Relaxed structures from a DFT study of Mn at the Σ5 (001) twist grain boundary in fcc Ir

They can include metastable forms and reference structures, such as a clean host or a free molecule. Learned potentials proposed many of the starting structures, and made any amorphous part.

A periodic cell (Ir139Mn, net moment 2.8 μB), relaxed in r2SCAN with the first 20 atoms held:
140
Lattice="6.0794 6.0794 0 -6.0794 6.0794 0 -1.2228 -2.4329 27.4378" pbc="T T T"
Ir -0.001 0.001 0.864
Ir -0.001 6.08 0.864
Ir -1.23 2.445 1.172
Ir 1.23 3.635 1.172
Ir -2.444 4.85 1.172
Ir 3.635 4.849 1.172
Ir -3.634 7.31 1.171
Ir 2.445 7.31 1.171
Ir -1.23 8.524 1.172
Ir 1.23 9.714 1.172
Ir -1.815 -0.624 26.271
Ir -0.621 1.839 26.271
Ir -3.026 3.052 26.274
Ir 3.053 3.052 26.274
Ir -5.492 4.243 26.271
Ir 0.587 4.243 26.271
Ir -1.815 5.455 26.271
Ir -0.621 7.919 26.271
Ir -4.259 6.686 26.572
Ir 1.82 6.686 26.572
Ir 0.606 1.81 3.002
Ir -3.039 3.04 3.042
Ir 3.04 3.04 3.04
Ir -0.604 4.266 3.003
Ir -4.264 5.473 3.004
Ir 1.813 5.474 3.003
Ir -1.81 6.685 3.003
Ir 4.267 6.686 3.004
Ir 0.607 7.893 3.003
Ir -0.604 10.348 3.002
Ir 0.001 0.001 4.941
Ir -1.204 2.43 4.944
Ir 1.207 3.643 4.944
Ir -2.429 4.874 4.944
Ir 3.645 4.874 4.943
Ir 0.002 6.08 4.941
Ir -3.641 7.285 4.943
Ir 2.431 7.285 4.944
Ir -1.204 8.516 4.943
Ir 1.207 9.73 4.945
Ir 0.627 1.822 6.866
Ir -3.038 3.04 6.863
Ir 3.042 3.04 6.874
Ir -0.623 4.261 6.861
Ir -4.26 5.455 6.861
Ir 1.823 5.455 6.866
Ir -1.819 6.704 6.866
Ir 4.264 6.704 6.86
Ir 0.627 7.898 6.86
Ir -0.624 10.337 6.867
Ir 0.002 0 8.784
Ir -1.2 2.428 8.782
Ir 1.215 3.641 8.798
Ir -2.427 4.877 8.782
Ir 3.643 4.867 8.797
Ir 0.002 6.08 8.783
Ir -3.639 7.292 8.797
Ir 2.431 7.282 8.783
Ir -1.21 8.518 8.798
Ir 1.205 9.73 8.782
Ir -1.826 0.595 10.721
Ir 0.609 1.809 10.728
Ir -3.036 3.039 10.677
Mn 3.043 3.039 10.652
Ir -0.591 4.252 10.722
Ir -4.249 5.484 10.721
Ir 1.811 5.473 10.726
Ir -1.806 6.687 10.727
Ir 0.597 7.908 10.722
Ir -0.604 10.352 10.728
Ir 1.253 3.632 12.535
Ir 3.633 4.828 12.534
Ir -3.625 7.33 12.536
Ir -1.245 8.528 12.536
Ir -1.231 2.437 12.552
Ir -4.84 3.644 12.552
Ir -2.437 4.843 12.552
Ir 2.444 7.315 12.553
Ir 0.005 -0.001 12.842
Ir 0.005 6.077 12.842
Ir -3.045 3.04 14.598
Ir 3.035 3.04 14.57
Ir -0.603 1.808 14.888
Ir -5.49 4.271 14.886
Ir 0.591 4.272 14.88
Ir -1.811 5.485 14.883
Ir 4.268 5.485 14.876
Ir -4.279 6.675 14.874
Ir 1.8 6.675 14.882
Ir -0.604 7.886 14.882
Ir -2.439 1.224 16.715
Ir 1.226 2.431 16.712
Ir -1.232 3.647 16.71
Ir -3.654 4.854 16.715
Ir 2.426 4.853 16.715
Ir -2.439 7.305 16.715
Ir 1.224 8.511 16.714
Ir -1.234 9.727 16.709
Ir -0.004 0.002 16.752
Ir -0.004 6.081 16.753
Ir -3.046 3.039 18.648
Ir 3.034 3.039 18.647
Ir -1.84 -0.605 18.652
Ir -0.61 1.833 18.652
Ir -5.478 4.245 18.653
Ir 0.602 4.244 18.651
Ir -1.84 5.475 18.653
Ir -4.25 6.684 18.659
Ir 1.829 6.684 18.66
Ir -0.61 7.913 18.652
Ir -0.003 -0.007 20.584
Ir -2.429 1.225 20.576
Ir -4.874 2.422 20.577
Ir 1.205 2.422 20.577
Ir -1.222 3.656 20.569
Ir -3.653 4.863 20.576
Ir 2.428 4.863 20.577
Ir -0.003 6.072 20.584
Ir -2.43 7.304 20.577
Ir -1.222 9.734 20.57
Ir -1.826 -0.598 22.501
Ir -0.615 1.814 22.501
Ir -3.055 3.042 22.494
Ir 3.025 3.043 22.494
Ir -5.464 4.252 22.5
Ir 0.616 4.252 22.5
Ir -1.826 5.481 22.5
Ir -4.259 6.688 22.506
Ir 1.821 6.688 22.505
Ir -0.615 7.893 22.501
Ir 0.007 0.001 24.444
Ir -2.449 1.215 24.441
Ir -4.865 2.423 24.439
Ir 1.215 2.423 24.439
Ir -1.221 3.646 24.398
Ir -3.651 4.873 24.438
Ir 2.428 4.873 24.438
Ir 0.008 6.08 24.444
Ir -2.449 7.295 24.441
Ir -1.221 9.725 24.398

A periodic cell (Ir139Mn, net moment 2.6 μB), relaxed in r2SCAN with the first 20 atoms held:
140
Lattice="6.0794 6.0794 0 -6.0794 6.0794 0 -1.2228 -2.4329 27.4378" pbc="T T T"
Ir -0.001 0.001 0.864
Ir -0.001 6.08 0.864
Ir -1.23 2.445 1.172
Ir 1.23 3.635 1.172
Ir -2.444 4.85 1.172
Ir 3.635 4.849 1.172
Ir -3.634 7.31 1.171
Ir 2.445 7.31 1.171
Ir -1.23 8.524 1.172
Ir 1.23 9.714 1.172
Ir -1.815 -0.624 26.271
Ir -0.621 1.839 26.271
Ir -3.026 3.052 26.274
Ir 3.053 3.052 26.274
Ir -5.492 4.243 26.271
Ir 0.587 4.243 26.271
Ir -1.815 5.455 26.271
Ir -0.621 7.919 26.271
Ir -4.259 6.686 26.572
Ir 1.82 6.686 26.572
Ir 0.606 1.811 3.002
Ir -3.039 3.04 3.042
Ir 3.04 3.04 3.042
Ir -0.604 4.268 3.003
Ir -4.266 5.473 3.003
Ir 1.813 5.473 3.003
Ir -1.811 6.686 3.003
Ir 4.269 6.686 3.003
Ir 0.606 7.89 3.002
Ir -0.604 10.347 3.003
Ir 0.001 0 4.944
Ir -1.204 2.434 4.942
Ir 1.205 3.646 4.942
Ir -2.433 4.875 4.942
Ir 3.646 4.875 4.942
Ir 0.001 6.08 4.944
Ir -3.644 7.284 4.942
Ir 2.436 7.284 4.942
Ir -1.203 8.514 4.942
Ir 1.205 9.725 4.942
Ir 0.624 1.821 6.865
Ir -3.038 3.04 6.865
Ir 3.041 3.04 6.865
Ir -0.623 4.259 6.866
Ir -4.257 5.457 6.865
Ir 1.822 5.457 6.866
Ir -1.819 6.702 6.865
Ir 4.26 6.702 6.865
Ir 0.625 7.901 6.865
Ir -0.622 10.338 6.866
Ir 0.001 0 8.788
Ir -1.203 2.434 8.79
Ir 1.206 3.645 8.788
Ir -2.434 4.874 8.789
Ir 3.646 4.875 8.789
Ir 0.002 6.079 8.787
Ir -3.644 7.284 8.79
Ir 2.436 7.284 8.789
Ir -1.203 8.513 8.789
Ir 1.206 9.724 8.79
Ir -1.809 0.606 10.727
Ir 0.607 1.81 10.729
Ir -3.038 3.039 10.691
Ir 3.042 3.039 10.691
Ir -0.604 4.268 10.728
Ir -4.268 5.473 10.727
Ir 1.813 5.473 10.726
Ir -1.811 6.686 10.727
Ir 0.608 7.891 10.728
Ir -0.604 10.35 10.729
Ir -1.228 2.445 12.564
Ir -4.846 3.636 12.563
Ir 1.234 3.636 12.556
Ir -2.445 4.847 12.555
Ir 3.635 4.846 12.562
Ir -3.63 7.312 12.564
Ir 2.45 7.311 12.557
Ir -1.228 8.524 12.556
Ir 0.004 6.078 12.846
Ir 0.004 -0.001 12.872
Ir -3.046 3.04 14.6
Ir 3.032 3.04 14.603
Ir -0.601 1.789 14.909
Ir -5.494 4.292 14.907
Ir 0.595 4.275 14.889
Ir -1.809 5.478 14.888
Ir 4.285 5.489 14.904
Ir -4.298 6.672 14.904
Ir 1.795 6.683 14.886
Ir -0.612 7.883 14.891
Ir -2.439 1.229 16.715
Ir 1.226 2.431 16.713
Ir -1.217 3.636 16.717
Ir -3.656 4.85 16.716
Ir 2.436 4.87 16.72
Ir -2.451 7.288 16.72
Ir 1.207 8.523 16.719
Ir -1.237 9.728 16.71
Mn -0.006 0.001 16.791
Ir -0.005 6.081 16.766
Ir -1.833 -0.6 18.643
Ir -0.607 1.826 18.644
Ir -5.484 4.254 18.643
Ir -3.047 3.039 18.651
Ir 3.033 3.039 18.651
Ir 0.606 4.244 18.659
Ir -1.843 5.47 18.659
Ir -4.258 6.681 18.651
Ir 1.831 6.689 18.666
Ir -0.616 7.915 18.658
Ir -0.004 -0.007 20.576
Ir -2.428 1.224 20.576
Ir -4.873 2.42 20.581
Ir 1.204 2.42 20.576
Ir -1.225 3.658 20.574
Ir -3.656 4.864 20.576
Ir 2.424 4.861 20.581
Ir -0.004 6.072 20.586
Ir -2.428 7.308 20.581
Ir -1.222 9.737 20.568
Ir -1.825 -0.596 22.5
Ir -0.613 1.813 22.499
Ir -3.056 3.043 22.497
Ir 3.024 3.043 22.497
Ir -5.467 4.253 22.498
Ir 0.619 4.253 22.498
Ir -1.826 5.477 22.498
Ir -4.26 6.686 22.504
Ir 1.818 6.692 22.503
Ir -0.619 7.892 22.499
Ir 0.008 0.001 24.445
Ir -2.45 1.216 24.441
Ir -4.867 2.424 24.439
Ir 1.214 2.423 24.439
Ir -1.22 3.645 24.398
Ir -3.651 4.873 24.438
Ir 2.429 4.875 24.438
Ir 0.006 6.08 24.443
Ir -2.45 7.293 24.441
Ir -1.221 9.725 24.398

A periodic cell (Ir139Mn, net moment 2.8 μB), relaxed in r2SCAN with the first 20 atoms held:
140
Lattice="6.0794 6.0794 0 -6.0794 6.0794 0 -1.2228 -2.4329 27.4378" pbc="T T T"
Ir -0.001 0.001 0.864
Ir -0.001 6.08 0.864
Ir -1.23 2.445 1.172
Ir 1.23 3.635 1.172
Ir -2.444 4.85 1.172
Ir 3.635 4.849 1.172
Ir -3.634 7.31 1.171
Ir 2.445 7.31 1.171
Ir -1.23 8.524 1.172
Ir 1.23 9.714 1.172
Ir -1.815 -0.624 26.271
Ir -0.621 1.839 26.271
Ir -3.026 3.052 26.274
Ir 3.053 3.052 26.274
Ir -5.492 4.243 26.271
Ir 0.587 4.243 26.271
Ir -1.815 5.455 26.271
Ir -0.621 7.919 26.271
Ir -4.259 6.686 26.572
Ir 1.82 6.686 26.572
Ir 0.605 1.811 3.001
Ir -3.04 3.04 3.041
Ir 3.039 3.04 3.042
Ir -0.605 4.268 3.002
Ir -4.267 5.473 3.002
Ir 1.812 5.473 3.003
Ir -1.811 6.686 3.002
Ir 4.268 6.686 3.002
Ir 0.605 7.89 3.001
Ir -0.605 10.348 3.002
Ir -0.001 0 4.943
Ir -1.205 2.435 4.941
Ir 1.204 3.646 4.941
Ir -2.435 4.876 4.941
Ir 3.644 4.875 4.941
Ir -0.001 6.08 4.943
Ir -3.645 7.284 4.941
Ir 2.434 7.284 4.941
Ir -1.205 8.514 4.941
Ir 1.204 9.725 4.941
Ir 0.621 1.821 6.863
Ir -3.041 3.04 6.864
Ir 3.039 3.04 6.864
Ir -0.624 4.258 6.864
Ir -4.26 5.458 6.863
Ir 1.819 5.458 6.864
Ir -1.822 6.702 6.864
Ir 4.256 6.702 6.863
Ir 0.622 7.901 6.863
Ir -0.624 10.338 6.864
Ir -0.003 0 8.784
Ir -1.206 2.435 8.787
Ir 1.202 3.645 8.787
Ir -2.436 4.875 8.786
Ir 3.643 4.875 8.788
Ir -0.001 6.081 8.785
Ir -3.647 7.284 8.787
Ir 2.432 7.284 8.787
Ir -1.206 8.514 8.787
Ir 1.203 9.725 8.787
Ir -1.815 0.606 10.726
Ir 0.602 1.81 10.724
Ir -3.041 3.04 10.686
Ir 3.038 3.039 10.686
Ir -0.607 4.271 10.728
Ir -4.271 5.471 10.723
Ir 1.809 5.474 10.725
Ir -1.813 6.686 10.727
Ir 0.602 7.894 10.728
Ir -0.609 10.351 10.729
Ir -1.232 2.445 12.557
Ir -4.856 3.633 12.556
Ir 1.227 3.634 12.551
Ir -2.452 4.847 12.554
Ir 3.628 4.846 12.562
Ir -3.638 7.308 12.551
Ir 2.446 7.312 12.555
Ir -1.235 8.524 12.56
Ir 0.001 -0.004 12.854
Ir -0.003 6.077 12.855
Ir -3.046 3.034 14.59
Ir 3.017 3.045 14.589
Ir -0.598 1.808 14.894
Ir -5.492 4.267 14.902
Ir 0.586 4.281 14.889
Ir -1.818 5.485 14.89
Ir 4.276 5.483 14.898
Ir -4.276 6.677 14.888
Ir 1.799 6.678 14.886
Ir -0.612 7.897 14.905
Ir -2.426 1.207 16.719
Ir 1.246 2.443 16.716
Ir -1.232 3.646 16.717
Ir -3.668 4.841 16.718
Ir 2.432 4.848 16.71
Ir -2.43 7.306 16.72
Ir 1.22 8.518 16.716
Mn -1.242 9.726 16.705
Ir -0.003 -0.003 16.762
Ir -0.018 6.099 16.759
Ir -1.829 -0.615 18.648
Ir 3.041 3.043 18.646
Ir -0.602 1.833 18.657
Ir -3.045 3.033 18.653
Ir -5.474 4.243 18.659
Ir 0.605 4.249 18.653
Ir -1.844 5.476 18.658
Ir -4.246 6.685 18.665
Ir 1.834 6.68 18.662
Ir -0.606 7.916 18.66
Ir -0.003 -0.01 20.584
Ir -2.431 1.226 20.579
Ir -4.872 2.423 20.579
Ir 1.204 2.419 20.58
Ir -1.219 3.653 20.571
Ir -3.643 4.869 20.586
Ir 2.432 4.862 20.577
Ir 0.003 6.069 20.587
Ir -2.427 7.306 20.578
Ir -1.22 9.733 20.561
Ir -1.823 -0.598 22.5
Ir -0.609 1.816 22.5
Ir -3.05 3.037 22.494
Ir 3.026 3.044 22.492
Ir -5.462 4.25 22.5
Ir 0.614 4.257 22.498
Ir -1.83 5.479 22.499
Ir -4.258 6.688 22.509
Ir 1.822 6.687 22.508
Ir -0.615 7.893 22.5
Ir 0.008 0.001 24.443
Ir -2.448 1.215 24.441
Ir -4.864 2.423 24.439
Ir 1.215 2.422 24.44
Ir -1.22 3.646 24.399
Ir -3.65 4.872 24.438
Ir 2.428 4.872 24.438
Ir 0.008 6.081 24.444
Ir -2.448 7.295 24.442
Ir -1.221 9.725 24.4

A periodic cell (Ir139Mn, net moment 2.7 μB), relaxed in r2SCAN with the first 20 atoms held:
140
Lattice="6.0794 6.0794 0 -6.0794 6.0794 0 -1.2228 -2.4329 27.4378" pbc="T T T"
Ir -0.001 0.001 0.864
Ir -0.001 6.08 0.864
Ir -1.23 2.445 1.172
Ir 1.23 3.635 1.172
Ir -2.444 4.85 1.172
Ir 3.635 4.849 1.172
Ir -3.634 7.31 1.171
Ir 2.445 7.31 1.171
Ir -1.23 8.524 1.172
Ir 1.23 9.714 1.172
Ir -1.815 -0.624 26.271
Ir -0.621 1.839 26.271
Ir -3.026 3.052 26.274
Ir 3.053 3.052 26.274
Ir -5.492 4.243 26.271
Ir 0.587 4.243 26.271
Ir -1.815 5.455 26.271
Ir -0.621 7.919 26.271
Ir -4.259 6.686 26.572
Ir 1.82 6.686 26.572
Ir 0.608 1.81 3.001
Ir -3.039 3.04 3.042
Ir 3.04 3.04 3.041
Ir -0.603 4.27 3.002
Ir -4.265 5.473 3.002
Ir 1.816 5.473 3.004
Ir -1.809 6.686 3.003
Ir 4.271 6.685 3.002
Ir 0.609 7.891 3.001
Ir -0.603 10.348 3.003
Ir 0.003 -0.002 4.945
Ir -1.201 2.434 4.938
Ir 1.202 3.648 4.944
Ir -2.43 4.877 4.942
Ir 3.646 4.87 4.943
Ir 0.007 6.085 4.943
Ir -3.642 7.284 4.942
Ir 2.444 7.281 4.943
Ir -1.201 8.515 4.939
Ir 1.21 9.725 4.943
Ir 0.629 1.819 6.863
Ir -3.037 3.042 6.865
Ir 3.049 3.041 6.862
Ir -0.611 4.253 6.857
Ir -4.254 5.458 6.872
Ir 1.827 5.459 6.863
Ir -1.816 6.701 6.863
Ir 4.26 6.705 6.861
Ir 0.625 7.9 6.862
Ir -0.616 10.339 6.865
Ir 0.01 -0.003 8.788
Ir -1.198 2.432 8.784
Ir 1.204 3.643 8.783
Ir -2.428 4.876 8.781
Ir 3.652 4.87 8.788
Ir 0.003 6.084 8.781
Ir -3.638 7.278 8.782
Ir 2.445 7.283 8.784
Ir -1.197 8.516 8.787
Ir 1.22 9.736 8.793
Ir -1.788 0.595 10.723
Ir 0.619 1.808 10.723
Ir -3.035 3.042 10.68
Ir 3.03 3.021 10.684
Ir -0.616 4.28 10.724
Mn -4.274 5.473 10.735
Ir 1.814 5.474 10.72
Ir -1.812 6.676 10.724
Ir 0.622 7.91 10.724
Ir -0.597 10.354 10.731
Ir -1.223 2.443 12.55
Ir -4.836 3.639 12.54
Ir 1.229 3.636 12.549
Ir -2.445 4.851 12.539
Ir -3.636 7.302 12.541
Ir 3.633 4.836 12.551
Ir 2.458 7.311 12.551
Ir -1.228 8.523 12.551
Ir -0.011 -0.005 12.853
Ir 0.006 6.083 12.853
Ir -3.049 3.042 14.589
Ir 3.027 3.042 14.59
Ir -0.613 1.811 14.894
Ir -5.497 4.273 14.878
Ir 0.581 4.271 14.886
Ir -1.823 5.489 14.883
Ir 4.26 5.488 14.887
Ir -4.287 6.675 14.877
Ir 1.796 6.676 14.882
Ir -0.609 7.886 14.89
Ir -2.445 1.226 16.719
Ir 1.221 2.431 16.713
Ir -1.238 3.649 16.713
Ir -3.66 4.852 16.715
Ir 2.422 4.852 16.715
Ir -2.445 7.301 16.715
Ir 1.219 8.512 16.713
Ir -1.237 9.726 16.711
Ir -0.009 0.002 16.757
Ir -0.009 6.08 16.757
Ir -3.051 3.04 18.65
Ir 3.03 3.038 18.649
Ir -1.845 -0.605 18.654
Ir -0.615 1.833 18.654
Ir -5.483 4.245 18.653
Ir 0.598 4.245 18.654
Ir -1.845 5.475 18.654
Ir -4.254 6.684 18.661
Ir 1.825 6.684 18.661
Ir -0.615 7.912 18.654
Ir -0.007 -0.008 20.585
Ir -2.434 1.225 20.577
Ir -4.879 2.422 20.579
Ir 1.202 2.422 20.578
Ir -1.225 3.655 20.571
Ir -3.655 4.863 20.578
Ir 2.424 4.864 20.578
Ir -0.007 6.071 20.585
Ir -2.433 7.304 20.578
Ir -1.225 9.734 20.571
Ir -1.828 -0.597 22.502
Ir -0.617 1.814 22.502
Ir -3.057 3.043 22.495
Ir 3.022 3.043 22.495
Ir -5.467 4.252 22.501
Ir 0.613 4.252 22.501
Ir -1.829 5.482 22.502
Ir -4.261 6.688 22.506
Ir 1.818 6.688 22.506
Ir -0.617 7.893 22.502
Ir 0.006 0.001 24.444
Ir -2.451 1.215 24.442
Ir -4.866 2.423 24.439
Ir 1.213 2.423 24.439
Ir -1.222 3.645 24.399
Ir -3.652 4.873 24.438
Ir 2.427 4.873 24.438
Ir 0.006 6.08 24.444
Ir -2.451 7.295 24.442
Ir -1.223 9.725 24.399

A periodic cell (Ir139Mn, net moment 2.7 μB), relaxed in r2SCAN with the first 20 atoms held:
140
Lattice="6.0794 6.0794 0 -6.0794 6.0794 0 -1.2228 -2.4329 27.4378" pbc="T T T"
Ir -0.001 0.001 0.864
Ir -0.001 6.08 0.864
Ir -1.23 2.445 1.172
Ir 1.23 3.635 1.172
Ir -2.444 4.85 1.172
Ir 3.635 4.849 1.172
Ir -3.634 7.31 1.171
Ir 2.445 7.31 1.171
Ir -1.23 8.524 1.172
Ir 1.23 9.714 1.172
Ir -1.815 -0.624 26.271
Ir -0.621 1.839 26.271
Ir -3.026 3.052 26.274
Ir 3.053 3.052 26.274
Ir -5.492 4.243 26.271
Ir 0.587 4.243 26.271
Ir -1.815 5.455 26.271
Ir -0.621 7.919 26.271
Ir -4.259 6.686 26.572
Ir 1.82 6.686 26.572
Ir 0.606 1.808 3
Ir -3.04 3.04 3.041
Ir 3.04 3.04 3.042
Ir -0.605 4.266 3.002
Ir -4.267 5.472 3.002
Ir 1.814 5.471 3.003
Ir -1.809 6.685 3.002
Ir 4.27 6.685 3.003
Ir 0.607 7.888 3.002
Ir -0.604 10.346 3.002
Ir -0.001 -0.001 4.945
Ir -1.208 2.435 4.944
Ir 1.203 3.637 4.944
Ir -2.43 4.878 4.943
Ir 3.647 4.871 4.942
Ir 0.007 6.074 4.944
Ir -3.644 7.282 4.938
Ir 2.437 7.282 4.938
Ir -1.201 8.511 4.942
Ir 1.206 9.724 4.942
Ir 0.628 1.822 6.862
Ir -3.036 3.033 6.862
Ir 3.043 3.039 6.865
Ir -0.62 4.254 6.864
Ir -4.259 5.454 6.863
Ir 1.821 5.457 6.862
Ir -1.824 6.692 6.856
Ir 4.261 6.697 6.864
Ir 0.623 7.898 6.863
Ir -0.62 10.335 6.872
Ir -0.001 -0.008 8.787
Ir -1.207 2.429 8.789
Ir 1.207 3.637 8.784
Ir -2.435 4.877 8.783
Ir 3.658 4.863 8.794
Ir 0.007 6.078 8.781
Ir -3.645 7.279 8.784
Ir 2.44 7.278 8.787
Ir -1.201 8.51 8.781
Ir 1.202 9.719 8.781
Ir -1.803 0.599 10.731
Ir 0.597 1.79 10.725
Ir 3.046 3.037 10.68
Ir -3.056 3.052 10.683
Ir -0.603 4.268 10.721
Ir -4.27 5.463 10.722
Ir 1.831 5.459 10.722
Ir -1.798 6.699 10.723
Ir 0.599 7.895 10.725
Mn -0.604 10.356 10.736
Ir -4.855 3.643 12.54
Ir 1.234 3.628 12.549
Ir 3.638 4.838 12.541
Ir -2.444 4.852 12.548
Ir -1.223 8.525 12.54
Ir -1.238 2.448 12.551
Ir -3.63 7.308 12.552
Ir 2.448 7.313 12.552
Ir -0.001 0.016 12.854
Ir 0.011 6.077 12.853
Ir -3.043 3.046 14.589
Ir 3.036 3.044 14.589
Ir -0.601 1.814 14.892
Ir -5.49 4.278 14.881
Ir 0.589 4.276 14.885
Ir -1.813 5.493 14.884
Ir 4.268 5.492 14.875
Ir -4.276 6.683 14.888
Ir 1.8 6.679 14.884
Ir -0.601 7.898 14.887
Ir -2.441 1.228 16.717
Ir 1.225 2.437 16.717
Ir -1.236 3.65 16.71
Ir -3.655 4.858 16.715
Ir 2.426 4.859 16.716
Ir -2.438 7.309 16.719
Ir 1.221 8.516 16.713
Ir -1.236 9.732 16.709
Ir -0.004 0.006 16.757
Ir -0.005 6.085 16.757
Ir -3.048 3.042 18.649
Ir 3.034 3.044 18.65
Ir -1.841 -0.601 18.653
Ir -0.612 1.837 18.654
Ir -5.479 4.249 18.654
Ir 0.6 4.249 18.654
Ir -1.841 5.477 18.655
Ir -4.251 6.688 18.662
Ir 1.829 6.688 18.661
Ir -0.611 7.917 18.654
Ir -0.004 -0.005 20.585
Ir -2.431 1.228 20.578
Ir -4.876 2.425 20.579
Ir 1.205 2.426 20.578
Ir -1.222 3.658 20.571
Ir -3.653 4.866 20.578
Ir 2.427 4.867 20.578
Ir -0.004 6.075 20.584
Ir -2.431 7.307 20.578
Ir -1.222 9.737 20.571
Ir -1.827 -0.595 22.502
Ir -0.615 1.816 22.502
Ir -3.055 3.045 22.495
Ir 3.024 3.045 22.495
Ir -5.465 4.254 22.501
Ir 0.615 4.254 22.501
Ir -1.827 5.484 22.502
Ir -4.259 6.69 22.507
Ir 1.82 6.69 22.506
Ir -0.615 7.896 22.502
Ir 0.007 0.002 24.444
Ir -2.449 1.216 24.442
Ir -4.865 2.424 24.439
Ir 1.214 2.424 24.439
Ir -1.221 3.647 24.399
Ir -3.651 4.874 24.439
Ir 2.428 4.874 24.438
Ir 0.007 6.081 24.444
Ir -2.449 7.296 24.442
Ir -1.221 9.726 24.399

A periodic cell (Ir139Mn, net moment 2.7 μB), relaxed in r2SCAN with the first 20 atoms held:
140
Lattice="6.0794 6.0794 0 -6.0794 6.0794 0 -1.2228 -2.4329 27.4378" pbc="T T T"
Ir -0.001 0.001 0.864
Ir -0.001 6.08 0.864
Ir -1.23 2.445 1.172
Ir 1.23 3.635 1.172
Ir -2.444 4.85 1.172
Ir 3.635 4.849 1.172
Ir -3.634 7.31 1.171
Ir 2.445 7.31 1.171
Ir -1.23 8.524 1.172
Ir 1.23 9.714 1.172
Ir -1.815 -0.624 26.271
Ir -0.621 1.839 26.271
Ir -3.026 3.052 26.274
Ir 3.053 3.052 26.274
Ir -5.492 4.243 26.271
Ir 0.587 4.243 26.271
Ir -1.815 5.455 26.271
Ir -0.621 7.919 26.271
Ir -4.259 6.686 26.572
Ir 1.82 6.686 26.572
Ir 0.606 1.812 3.001
Ir -3.039 3.039 3.041
Ir 3.041 3.04 3.042
Ir -0.605 4.27 3.002
Ir -4.267 5.474 3.003
Ir 1.811 5.474 3.002
Ir -1.811 6.688 3.003
Ir 4.269 6.687 3.002
Ir 0.607 7.893 3.001
Ir -0.604 10.35 3.001
Ir 0.003 0.002 4.945
Ir -1.203 2.436 4.942
Ir 1.204 3.648 4.942
Ir -2.434 4.878 4.938
Ir 3.647 4.877 4.938
Ir -0.004 6.086 4.943
Ir -3.644 7.288 4.943
Ir 2.433 7.281 4.943
Ir -1.201 8.522 4.943
Ir 1.211 9.725 4.944
Ir 0.623 1.824 6.872
Ir -3.04 3.047 6.862
Ir 3.039 3.04 6.865
Ir -0.621 4.262 6.864
Ir -4.258 5.462 6.865
Ir 1.828 5.467 6.856
Ir -1.818 6.702 6.862
Ir 4.262 6.705 6.862
Ir 0.623 7.905 6.863
Ir -0.625 10.337 6.862
Ir 0.005 0.008 8.788
Ir -1.198 2.439 8.781
Ir 1.205 3.649 8.781
Ir -2.437 4.881 8.787
Ir 3.648 4.88 8.784
Ir -0.003 6.081 8.781
Ir -3.655 7.296 8.794
Ir 2.438 7.282 8.782
Ir -1.203 8.522 8.783
Ir 1.21 9.73 8.788
Ir -1.806 0.616 10.721
Mn 0.609 1.804 10.737
Ir -3.018 3.026 10.683
Ir 3.039 3.041 10.68
Ir -0.594 4.265 10.724
Ir -4.273 5.481 10.731
Ir 1.802 5.461 10.723
Ir -1.828 6.7 10.722
Ir 0.607 7.893 10.721
Ir -0.593 10.37 10.725
Ir -1.217 2.438 12.539
Ir 1.23 3.636 12.54
Ir -3.631 7.32 12.543
Ir -1.227 8.532 12.55
Ir -4.835 3.634 12.552
Ir -2.442 4.846 12.55
Ir 3.636 4.851 12.55
Ir 2.45 7.307 12.55
Ir 0.008 -0.017 12.854
Ir -0.002 6.079 12.853
Ir -3.048 3.033 14.589
Ir 3.032 3.036 14.588
Ir -0.605 1.799 14.883
Ir -5.494 4.264 14.89
Ir 0.585 4.26 14.885
Ir -1.813 5.481 14.885
Ir 4.264 5.476 14.889
Ir -4.281 6.668 14.874
Ir 1.8 6.667 14.882
Ir -0.604 7.882 14.887
Ir -2.439 1.22 16.715
Ir 1.225 2.425 16.712
Ir -1.231 3.641 16.709
Ir 2.423 4.849 16.719
Ir -3.653 4.85 16.717
Ir -2.441 7.299 16.716
Ir 1.226 8.507 16.712
Ir -1.236 9.72 16.714
Ir -0.005 -0.003 16.757
Ir -0.004 6.076 16.757
Ir -3.045 3.036 18.649
Ir 3.032 3.035 18.65
Ir -1.841 -0.608 18.654
Ir -0.611 1.829 18.654
Ir -5.478 4.24 18.654
Ir 0.601 4.241 18.654
Ir -1.841 5.47 18.654
Ir -4.25 6.68 18.66
Ir 1.829 6.681 18.662
Ir -0.61 7.909 18.653
Ir -0.004 -0.011 20.585
Ir -2.431 1.222 20.578
Ir -4.875 2.42 20.578
Ir 1.204 2.419 20.578
Ir -1.222 3.652 20.571
Ir -3.653 4.86 20.578
Ir 2.427 4.86 20.579
Ir -0.003 6.068 20.585
Ir -2.431 7.3 20.578
Ir -1.222 9.731 20.57
Ir -1.827 -0.6 22.501
Ir -0.615 1.812 22.502
Ir -3.055 3.04 22.495
Ir 3.024 3.04 22.495
Ir -5.465 4.25 22.502
Ir 0.615 4.249 22.502
Ir -1.826 5.479 22.501
Ir -4.259 6.685 22.506
Ir 1.82 6.685 22.506
Ir -0.615 7.891 22.502
Ir 0.007 0 24.444
Ir -2.45 1.214 24.442
Ir -4.865 2.421 24.439
Ir 1.214 2.421 24.44
Ir -1.222 3.644 24.399
Ir -3.651 4.872 24.438
Ir 2.428 4.872 24.438
Ir 0.007 6.079 24.444
Ir -2.449 7.294 24.441
Ir -1.222 9.724 24.398
